Relaxed point defects in Cu2CdSnSe2S2 (C2)

Each is one defect in a periodic cell, named by the atoms that it adds and removes. Nearby atoms may have rearranged, and its site needn't be the most stable one. Unless it was free, the lattice is the bulk crystal's, which may come from another functional.

One interstitial Br atom (BrCd6Cu12S12Se12Sn6, charge -1), relaxed in r2SCAN:
49
Lattice="3.6806 -8.5585 5.1123 3.6806 8.5585 5.1123 -5.1536 0 10.2182" pbc="T T T"
S 0.644 -1.398 2.042
Cu 1.251 0.007 3.736
Se -0.507 1.444 4.589
Se 1.775 -1.428 5.645
Se 1.579 4.342 5.833
Cu 0.144 -3.077 6.376
Cu -0.205 2.84 6.56
S -1.508 -1.657 6.828
S 4.364 1.386 7.054
S 4.222 -4.055 7.523
Sn 2.385 0.061 7.647
Sn 2.412 -5.667 7.741
Sn 2.381 5.796 7.768
S 0.417 -4.342 8.231
S 0.424 1.432 8.225
Cu -1.032 -0.223 8.564
Se -3.374 0.24 8.65
Cu 5.014 2.789 8.691
Cu 4.712 -2.672 9.205
Se 3.223 4.192 9.56
Se 2.963 -1.207 9.803
Cd 7.054 -0.184 10.212
Cd 1.011 -2.95 10.292
Cd 0.992 2.929 10.261
Cd 1.062 8.491 10.264
Se -1.023 -1.331 10.791
Se 5.211 1.549 10.831
Se -0.904 4.583 11.005
Cu -2.819 -2.797 11.603
Cu 3.496 0.107 11.788
S 1.723 1.476 12.229
S 1.719 -4.41 12.263
Cu -2.591 3.411 12.373
Sn -0.292 -5.845 12.679
Sn -0.235 0.1 12.756
Sn -0.112 6.28 12.836
S -2.218 -4.306 13.166
S 4.017 -1.475 13.337
S -2.198 1.452 13.392
Cu 2.348 -2.956 13.909
Cu 2.258 2.961 13.864
Se 0.58 -1.429 14.644
Se 0.573 4.534 14.656
Br 0.1 -5.675 15.279
Cd -1.366 -3.112 15.314
Cd -1.429 2.959 15.334
Se 2.55 1.446 15.7
Cu 0.856 -0.08 16.632
S 1.155 -1.527 18.364

One interstitial Br atom (BrCd6Cu12S12Se12Sn6, charge +1), loosely relaxed in r2SCAN:
49
Lattice="3.6806 -8.5585 5.1123 3.6806 8.5585 5.1123 -5.1536 0 10.2182" pbc="T T T"
Cd 0.065 -0.003 0.1
S 0.75 -1.47 2.06
Cu 1.266 0.01 3.691
Se -0.434 1.545 4.488
Cd -2.483 -0.006 5.159
Se 1.544 -1.366 5.667
Se 1.659 4.364 5.821
S 4.319 -4.983 6.286
Cu -0.109 -2.933 6.527
Cu -0.187 2.864 6.527
S -1.803 -1.522 7.091
S 4.385 1.339 7.09
Sn 2.313 -5.817 7.546
Sn 2.383 0.054 7.639
Sn 2.453 5.775 7.785
Br 3.792 -3.158 7.895
S 0.408 -4.385 8.175
S 0.413 1.404 8.168
Cu -1.207 -0.092 8.731
Cu 4.929 2.738 8.779
Cu 5.358 -2.286 9.525
Se -2.975 1.376 9.521
Se 3.244 4.263 9.672
Se 3.074 -1.224 9.823
Cd 1.063 -2.975 10.201
Cd 1.111 2.797 10.196
Se 5.163 1.306 10.744
Se -0.978 -1.383 10.788
Se -0.952 4.33 10.799
Cu -2.505 2.641 11.528
Cu -2.742 -2.86 11.589
Cu 3.487 0.002 11.903
S 1.797 -4.315 12.239
S 1.764 1.406 12.251
Sn -0.189 -5.68 12.738
Sn -0.176 0.023 12.782
Sn -0.128 5.754 12.765
S -2.257 -4.421 13.162
S -2.144 1.367 13.343
S 4.109 -1.501 13.438
Cu 2.356 -2.886 13.91
Cu 2.375 2.829 13.913
Se 0.631 4.323 14.731
Se 0.603 -1.423 14.75
Cd -1.596 -2.841 15.013
Cd -1.448 2.821 15.334
Se 2.735 1.442 15.878
Cu 0.946 -0.013 16.698
S 1.69 -1.304 18.425

One interstitial Br atom (BrCd6Cu12S12Se12Sn6, atomic moments summing to 0.8 μB), relaxed in r2SCAN:
49
Lattice="3.6806 -8.5585 5.1123 3.6806 8.5585 5.1123 -5.1536 0 10.2182" pbc="T T T"
S 0.714 -1.402 2.017
Cu 1.246 0.022 3.694
Se -0.435 1.598 4.46
Cd 3.671 2.822 5.131
Cd 3.715 -8.358 5.214
Cd -2.47 0.055 5.161
Se 1.569 -1.374 5.631
Se 1.633 4.399 5.8
Cu -0.078 -2.943 6.489
Cu -0.161 2.86 6.539
S -1.822 -1.571 7.027
S 4.381 1.328 7.09
Sn 2.429 -5.661 7.499
Sn 2.441 -0.047 7.673
Br 3.782 -3.165 7.774
Sn 2.43 5.826 7.758
S 0.491 1.371 8.148
S 0.412 -4.357 8.186
Cu -1.043 -0.235 8.661
Cu 4.936 2.725 8.785
Se -2.793 1.215 9.402
Cu 5.183 -2.216 9.501
Se 3.226 4.27 9.624
Se 3.036 -1.12 9.984
Cd 1.149 -2.984 10.195
Cd 1.105 2.786 10.193
Se -0.937 -1.418 10.809
Se 5.049 1.367 10.837
Se -0.959 4.327 10.816
Cu -2.428 2.529 11.449
Cu -2.774 -2.817 11.601
Cu 3.389 0.094 12.017
S 1.809 -4.331 12.265
S 1.674 1.495 12.341
Sn -0.185 -5.688 12.813
Sn -0.194 0.008 12.816
Sn -0.184 5.781 12.789
S -2.277 -4.394 13.148
S -2.151 1.367 13.346
S 4.083 -1.466 13.468
Cu 2.355 -2.887 13.925
Cu 2.383 2.894 13.978
Se 0.589 -1.444 14.773
Se 0.594 4.352 14.753
Cd -1.529 -3.002 15.163
Se 2.737 1.469 15.914
S -0.84 -5.42 16.136
Cu 0.958 -0.017 16.712
S 1.641 -1.274 18.49
